Relaxed surfaces of La2Si3 (Imm2)

Miller indices refer to the conventional cell with roughly a = 4.0 Å, b = 4.4 Å, c = 14.4 Å. A slab's termination, or an adsorbate's site, needn't be the most stable one. Unless it was free, the lattice is the bulk crystal's, which may come from another functional.

A (013) slab (6 La and 9 Si atoms), relaxed in RPBE with the first 8 atoms held:
15
Lattice="4.0401 0 0 2.02 9.7817 0 0 0 23.7899" pbc="T T F"
Si 4.04 9.145 7.357
La 4.04 5.905 7.483
Si 2.02 8.096 8.104
La 4.04 1.609 8.354
Si 2.02 4.069 8.879
Si 2.02 6.377 9.812
Si 2.02 2.258 10.583
La 4.04 8.747 10.612
La 4.04 4.516 11.365
Si 4.04 1.286 11.464
Si 2.02 9.333 13.138
La 2.02 1.949 13.766
Si 2.02 5.209 13.846
La 4.04 7.442 14.361
Si 4.04 4.182 14.675

A (013) slab (6 La and 9 Si atoms), relaxed in RPBE with the first 9 atoms held:
15
Lattice="4.0401 0 0 2.02 9.7817 0 0 0 23.7899" pbc="T T F"
Si 4.04 4.188 6.576
La 4.04 7.464 6.878
Si 2.02 5.23 7.389
La 2.02 1.963 7.515
Si 2.02 9.333 8.13
Si 4.04 1.262 9.812
La 4.04 4.575 9.859
Si 2.02 2.258 10.707
La 4.04 8.747 10.678
Si 2.02 6.353 11.455
Si 2.02 4.055 12.41
La 4.04 1.594 12.934
Si 2.02 8.079 13.168
La 4.04 5.894 13.798
Si 4.04 9.123 13.93

A (013) slab with O added as an adsorbate (12 La, 1 O and 18 Si atoms), relaxed in RPBE with the first 16 atoms held:
31
Lattice="8.0801 0 0 2.02 9.7817 0 0 0 23.7899" pbc="T T F"
Si 4.04 9.145 7.357
Si 8.08 9.145 7.357
La 4.04 5.905 7.483
La 8.08 5.905 7.483
Si 2.02 8.096 8.104
Si 6.06 8.096 8.104
La 4.04 1.609 8.354
La 8.08 1.609 8.354
Si 2.02 4.069 8.879
Si 6.06 4.069 8.879
Si 2.02 6.377 9.812
Si 6.06 6.377 9.812
Si 2.02 2.258 10.583
Si 6.06 2.258 10.583
La 4.04 8.747 10.612
La 8.08 8.747 10.612
Si 8.081 1.301 11.41
La 4.042 4.541 11.365
La 8.076 4.543 11.363
Si 4.038 1.269 11.462
Si 2.008 9.425 13.054
Si 6.069 9.351 13.13
Si 2.018 5.121 13.734
La 2.017 1.951 13.778
La 6.064 1.979 13.771
Si 6.058 5.285 14
Si 4.039 4.12 14.615
Si 8.079 4.127 14.632
La 3.812 7.517 14.724
La 8.304 7.513 14.739
O 2.024 7.746 15.895

A (013) slab with O added as an adsorbate (12 La, 1 O and 18 Si atoms), relaxed in RPBE with the first 18 atoms held:
31
Lattice="8.0801 0 0 2.02 9.7817 0 0 0 23.7899" pbc="T T F"
Si 4.04 4.188 6.576
Si 8.08 4.188 6.576
La 4.04 7.464 6.878
La 8.08 7.464 6.878
Si 2.02 5.23 7.389
Si 6.06 5.23 7.389
La 2.02 1.963 7.515
La 6.06 1.963 7.515
Si 2.02 9.333 8.13
Si 6.06 9.333 8.13
Si 4.04 1.262 9.812
Si 8.08 1.262 9.812
La 4.04 4.575 9.859
La 8.08 4.575 9.859
Si 2.02 2.258 10.707
Si 6.06 2.258 10.707
La 4.04 8.747 10.678
La 8.08 8.747 10.678
Si 2.02 6.314 11.516
Si 6.059 6.306 11.555
Si 2.023 4 12.349
Si 6.057 4.036 12.471
La 4.036 1.575 12.946
La 8.083 1.608 12.956
Si 2.019 8.167 13.03
Si 6.059 7.992 13.279
Si 4.036 9.129 13.926
Si 8.083 9.116 13.944
La 3.82 5.823 14.143
La 8.301 5.827 14.145
O 2.022 5.546 15.307

A (013) slab (12 La and 18 Si atoms), relaxed in RPBE with the first 16 atoms held:
30
Lattice="8.0801 0 0 2.02 9.7817 0 0 0 23.7899" pbc="T T F"
Si 4.04 9.145 7.357
Si 8.08 9.145 7.357
La 4.04 5.905 7.483
La 8.08 5.905 7.483
Si 2.02 8.096 8.104
Si 6.06 8.096 8.104
La 4.04 1.609 8.354
La 8.08 1.609 8.354
Si 2.02 4.069 8.879
Si 6.06 4.069 8.879
Si 2.02 6.377 9.812
Si 6.06 6.377 9.812
Si 2.02 2.258 10.583
Si 6.06 2.258 10.583
La 4.04 8.747 10.612
La 8.08 8.747 10.612
La 4.039 4.521 11.368
La 8.08 4.52 11.369
Si 4.04 1.287 11.47
Si 8.079 1.288 11.469
Si 2.018 9.34 13.145
Si 6.065 9.34 13.142
La 2.021 1.963 13.765
La 6.061 1.966 13.769
Si 2.021 5.221 13.838
Si 6.06 5.22 13.834
La 8.079 7.447 14.372
La 4.04 7.451 14.371
Si 4.04 4.2 14.683
Si 8.082 4.199 14.685

A (013) slab with CO added as an adsorbate (1 C, 12 La, 1 O and 18 Si atoms), relaxed in RPBE with the first 16 atoms held:
32
Lattice="8.0801 0 0 2.02 9.7817 0 0 0 23.7899" pbc="T T F"
Si 4.04 9.145 7.357
Si 8.08 9.145 7.357
La 4.04 5.905 7.483
La 8.08 5.905 7.483
Si 2.02 8.096 8.104
Si 6.06 8.096 8.104
La 4.04 1.609 8.354
La 8.08 1.609 8.354
Si 2.02 4.069 8.879
Si 6.06 4.069 8.879
Si 2.02 6.377 9.812
Si 6.06 6.377 9.812
Si 2.02 2.258 10.583
Si 6.06 2.258 10.583
La 4.04 8.747 10.612
La 8.08 8.747 10.612
La 4.036 4.535 11.403
La 8.079 4.552 11.415
Si 4.045 1.309 11.502
Si 8.084 1.351 11.457
Si 2.03 9.186 12.861
Si 6.05 9.292 13.085
La 1.963 1.84 13.844
La 6.152 1.732 13.974
Si 2.021 5.192 13.974
Si 6.055 5.199 14.015
La 3.92 7.602 14.478
La 8.163 7.592 14.588
Si 4.048 4.056 14.683
Si 8.075 4.103 14.724
C 2.083 9.334 14.836
O 8.981 9.691 15.474

A (013) slab with N added as an adsorbate (12 La, 1 N and 18 Si atoms), relaxed in RPBE with the first 16 atoms held:
31
Lattice="8.0801 0 0 2.02 9.7817 0 0 0 23.7899" pbc="T T F"
Si 4.04 9.145 7.357
Si 8.08 9.145 7.357
La 4.04 5.905 7.483
La 8.08 5.905 7.483
Si 2.02 8.096 8.104
Si 6.06 8.096 8.104
La 4.04 1.609 8.354
La 8.08 1.609 8.354
Si 2.02 4.069 8.879
Si 6.06 4.069 8.879
Si 2.02 6.377 9.812
Si 6.06 6.377 9.812
Si 2.02 2.258 10.583
Si 6.06 2.258 10.583
La 4.04 8.747 10.612
La 8.08 8.747 10.612
La 4.04 4.542 11.384
La 8.08 4.535 11.382
Si 4.04 1.344 11.47
Si 8.078 1.298 11.48
Si 6.06 9.166 12.856
Si 2.02 9.339 13.153
La 2.057 1.893 13.811
La 6.024 1.895 13.803
Si 6.067 5.19 13.917
Si 2.012 5.226 13.977
La 4.165 7.581 14.491
La 7.958 7.581 14.485
N 6.062 9.099 14.643
Si 4.033 4.141 14.688
Si 8.087 4.102 14.678

A (013) slab with N added as an adsorbate (12 La, 1 N and 18 Si atoms), relaxed in RPBE with the first 18 atoms held:
31
Lattice="8.0801 0 0 2.02 9.7817 0 0 0 23.7899" pbc="T T F"
Si 4.04 4.188 6.576
Si 8.08 4.188 6.576
La 4.04 7.464 6.878
La 8.08 7.464 6.878
Si 2.02 5.23 7.389
Si 6.06 5.23 7.389
La 2.02 1.963 7.515
La 6.06 1.963 7.515
Si 2.02 9.333 8.13
Si 6.06 9.333 8.13
Si 4.04 1.262 9.812
Si 8.08 1.262 9.812
La 4.04 4.575 9.859
La 8.08 4.575 9.859
Si 2.02 2.258 10.707
Si 6.06 2.258 10.707
La 4.04 8.747 10.678
La 8.08 8.747 10.678
Si 2.019 6.436 11.418
Si 6.065 6.383 11.518
Si 2.029 4.131 12.146
Si 6.066 4.064 12.402
La 3.946 1.726 13.022
La 8.185 1.746 13.042
Si 2.011 8.091 13.223
Si 6.072 8.005 13.335
La 8.22 5.735 13.808
La 3.918 5.756 13.796
N 1.983 3.799 13.866
Si 4.048 9.144 13.899
Si 8.072 9.216 13.878

A (013) slab (10 La and 15 Si atoms), relaxed in r2SCAN with the first 8 atoms held:
25
Lattice="4.0159 0 0 2.008 9.7344 0 0 0 30.217" pbc="T T F"
Si 4.016 1.307 12.713
La 4.016 4.611 12.66
Si 2.008 9.311 14.276
La 2.008 1.92 15.089
Si 2.008 5.197 15.06
Si 4.016 4.221 15.941
La 4.016 7.525 15.888
Si 4.016 2.49 17.504
La 4.016 5.834 8.719
Si 4.016 9.094 8.69
Si 2.008 8.008 9.332
La 4.016 1.604 9.6
Si 2.008 4.024 10.162
Si 2.008 6.334 11.051
Si 2.008 2.318 11.868
La 4.016 8.677 11.86
La 2.008 4.83 18.327
Si 2.008 8.088 18.284
La 2.008 0.649 18.999
Si 4.016 7.138 19.173
Si 4.016 5.438 20.833
Si 4.016 1.356 21.428
La 2.008 7.84 21.454
La 2.008 3.546 22.067
Si 2.008 0.342 22.242

A (001) slab (4 La and 6 Si atoms), relaxed in r2SCAN with the first 4 atoms held:
10
Lattice="4.0159 0 0 0 4.3485 0 0 0 27.6856" pbc="T T F"
La 2.008 2.174 11.445
Si 0 0 12.64
La 2.008 0 15.046
Si 0 2.174 16.219
La 0 2.174 8.068
Si 2.008 0 8.952
Si 0 0 10.313
Si 2.008 2.174 17.529
La 0 0 18.844
Si 2.008 2.174 19.826

A (015) slab (12 La and 18 Si atoms), relaxed in r2SCAN with the first 10 atoms held:
30
Lattice="4.0159 0 0 2.008 13.0536 0 0 0 28.7705" pbc="T T F"
Si 2.008 11.843 12.634
La 2.008 1.25 12.86
Si 4.016 6.203 13.264
La 2.008 8.675 13.472
Si 4.016 11.115 13.729
Si 4.016 2.411 15.041
La 2.008 4.871 15.267
Si 4.016 9.824 15.671
La 2.008 12.297 15.879
Si 2.008 1.683 16.136
Si 2.008 4.502 7.905
La 4.016 6.755 8.286
La 2.008 1.391 8.733
Si 4.016 3.667 8.833
Si 2.008 8.2 10.16
Si 4.016 0.041 10.584
La 4.016 10.645 10.571
Si 4.016 2.477 10.89
La 2.008 4.955 11.117
Si 4.016 7.42 11.281
Si 4.016 6.011 17.413
La 2.008 8.412 17.548
Si 2.008 0.351 18.096
La 4.016 2.845 18.383
Si 2.008 5.285 18.49
Si 4.016 9.671 19.673
La 2.008 11.965 19.855
Si 2.008 4.139 20.492
La 4.016 6.49 20.636
Si 2.008 8.859 20.698

A (114) slab (24 La and 36 Si atoms), relaxed in r2SCAN with the first 22 atoms held:
60
Lattice="9.6553 0 0 -3.0525 11.4382 0 0 0 29.3509" pbc="T T F"
La 4.645 4.303 12.39
La 3.119 10.022 12.39
Si 6.303 1.682 13.146
Si 4.776 7.401 13.146
La 9.356 1.087 13.525
La 7.83 6.806 13.525
Si 2.052 3.368 13.957
Si 0.526 9.087 13.957
Si -0.184 4.181 14.268
Si -1.711 9.9 14.268
La 3.666 0.735 14.675
La 2.14 6.454 14.675
Si 3.797 3.833 15.431
Si 2.271 9.552 15.431
La 6.85 3.238 15.811
La 5.324 8.957 15.811
Si -0.453 5.519 16.242
Si -1.979 11.238 16.242
Si 8.492 0.613 16.553
Si 6.965 6.332 16.553
La 1.16 2.886 16.961
La -0.366 8.605 16.961
La -2.793 11.09 8.184
La 3.388 2.51 9.125
La 1.846 8.233 9.148
Si 4.158 10.536 9.214
Si 5.607 4.699 9.345
Si 3.421 5.641 9.629
Si 1.894 11.361 9.629
La 7.21 2.147 10.172
La 5.666 7.844 10.233
Si 0.625 1.559 10.401
Si -0.858 7.333 10.374
Si 7.446 5.253 10.712
Si 5.887 10.947 10.879
La 0.768 4.648 11.256
La -0.709 10.364 11.316
Si 3.045 6.915 11.638
Si 4.583 1.185 11.655
Si 2.388 2.035 12.006
Si 0.822 7.713 12.026
Si 1.283 6.023 17.7
Si 2.77 0.243 17.827
La 4.361 5.422 17.962
La 2.795 11.058 18.211
Si 8.162 1.975 18.535
Si 6.709 7.665 18.518
Si 4.475 8.409 18.756
Si 5.939 2.789 18.854
La -1.283 5.026 19.26
La 6.646 10.798 19.319
Si 0.091 10.19 19.659
Si 0.25 2.406 19.982
Si -1.281 8.241 20.129
La 3.16 2.048 20.294
La 1.835 7.56 20.266
Si 5.734 4.298 20.674
Si 4.05 9.632 20.683
Si 3.594 5.086 20.917
La 5.711 7.229 21.408
